Relaxed structures: P63/mmc Tl(10-11) on P63/mmc Sr(10-10)

4 cells of Tl(10-11) on 3 of Sr(10-10), with [1-210] along [0001]; the film is strained by +1.7% and +1.5% in the plane and −2.5% along its normal. The learned potential PET-MAD placed the film on the substrate, for up to three pairs of terminations. DFT then relaxed up to 6 Å on each side of the interface, with the rest of the substrate held and the rest of the film rigid, and the same atoms of each slab alone.

The interface (Sr24Tl40), relaxed in r2SCAN+rVV10:
64
Lattice="0 7.1022 0 -12.8263 0 0 0 0 38.4" pbc="T T F"
Sr -10.686 5.324 6.722
Sr -6.411 5.324 6.722
Sr -2.135 5.324 6.722
Sr -12.825 1.772 7.916
Sr -8.55 1.772 7.916
Sr -4.274 1.772 7.916
Sr -12.824 5.329 10.361
Sr -8.549 5.329 10.361
Sr -4.273 5.329 10.361
Sr -10.689 1.776 11.604
Sr -6.413 1.776 11.604
Sr -2.138 1.776 11.604
Sr -10.689 5.327 14.073
Sr -6.413 5.327 14.073
Sr -2.138 5.327 14.073
Sr -8.604 1.744 15.262
Sr -4.253 1.793 15.265
Sr -0.006 1.8 15.432
Sr -8.474 5.239 17.842
Sr -4.312 5.375 17.818
Sr -12.801 5.391 17.943
Sr -6.474 1.709 18.701
Sr -10.546 1.778 19.339
Sr -2.288 1.91 19.273
Tl -10.508 5.412 20.404
Tl -2.276 5.42 20.396
Tl -4.957 3.762 20.883
Tl -4.686 0.172 20.959
Tl -7.685 6.476 21.13
Tl -0.032 0.249 21.222
Tl -0.011 3.574 21.238
Tl -8.043 3.029 21.329
Tl -9.754 0.715 23.202
Tl -3.061 2.438 23.152
Tl -9.867 4.326 23.425
Tl -3.325 5.934 23.431
Tl -6.24 1.042 23.689
Tl -6.341 4.528 23.741
Tl -12.798 5.71 23.805
Tl -12.648 2.16 23.935
Tl -1.913 0.696 25.907
Tl -8.326 2.471 25.907
Tl -1.913 4.247 25.907
Tl -8.326 6.022 25.907
Tl -11.273 0.696 26.368
Tl -4.86 2.471 26.368
Tl -11.273 4.247 26.368
Tl -4.86 6.022 26.368
Tl -6.894 0.697 28.489
Tl -0.481 2.473 28.489
Tl -6.894 4.248 28.489
Tl -0.481 6.024 28.489
Tl -3.431 0.701 28.913
Tl -9.844 2.476 28.913
Tl -3.431 4.252 28.913
Tl -9.844 6.027 28.913
Tl -11.848 0.705 31.125
Tl -5.435 2.48 31.125
Tl -11.848 4.256 31.125
Tl -5.435 6.031 31.125
Tl -8.457 0.694 31.536
Tl -2.044 2.469 31.536
Tl -8.457 4.245 31.536
Tl -2.044 6.02 31.536

The strained slab of P63/mmc Tl(10-11) alone (Tl40), relaxed in r2SCAN+rVV10:
40
Lattice="0 7.1022 0 -12.8263 0 0 0 0 24" pbc="T T F"
Tl -4.998 0.597 6.804
Tl -11.411 2.372 6.804
Tl -4.998 4.148 6.804
Tl -11.411 5.923 6.804
Tl -1.468 0.595 7.217
Tl -7.881 2.371 7.217
Tl -1.468 4.147 7.217
Tl -7.881 5.922 7.217
Tl -9.89 0.595 9.28
Tl -3.477 2.37 9.28
Tl -9.89 4.146 9.28
Tl -3.477 5.921 9.28
Tl -6.457 0.593 9.779
Tl -0.043 2.369 9.779
Tl -6.457 4.144 9.779
Tl -0.043 5.92 9.779
Tl -2.029 0.591 11.767
Tl -8.442 2.366 11.767
Tl -2.029 4.142 11.767
Tl -8.442 5.918 11.767
Tl -11.389 0.591 12.228
Tl -4.976 2.367 12.228
Tl -11.389 4.142 12.228
Tl -4.976 5.918 12.228
Tl -7.011 0.592 14.349
Tl -0.597 2.368 14.349
Tl -7.011 4.144 14.349
Tl -0.597 5.919 14.349
Tl -3.547 0.596 14.772
Tl -9.96 2.371 14.772
Tl -3.547 4.147 14.772
Tl -9.96 5.923 14.772
Tl -11.964 0.6 16.985
Tl -5.551 2.376 16.985
Tl -11.964 4.151 16.985
Tl -5.551 5.927 16.985
Tl -8.573 0.589 17.395
Tl -2.16 2.364 17.395
Tl -8.573 4.14 17.395
Tl -2.16 5.915 17.395
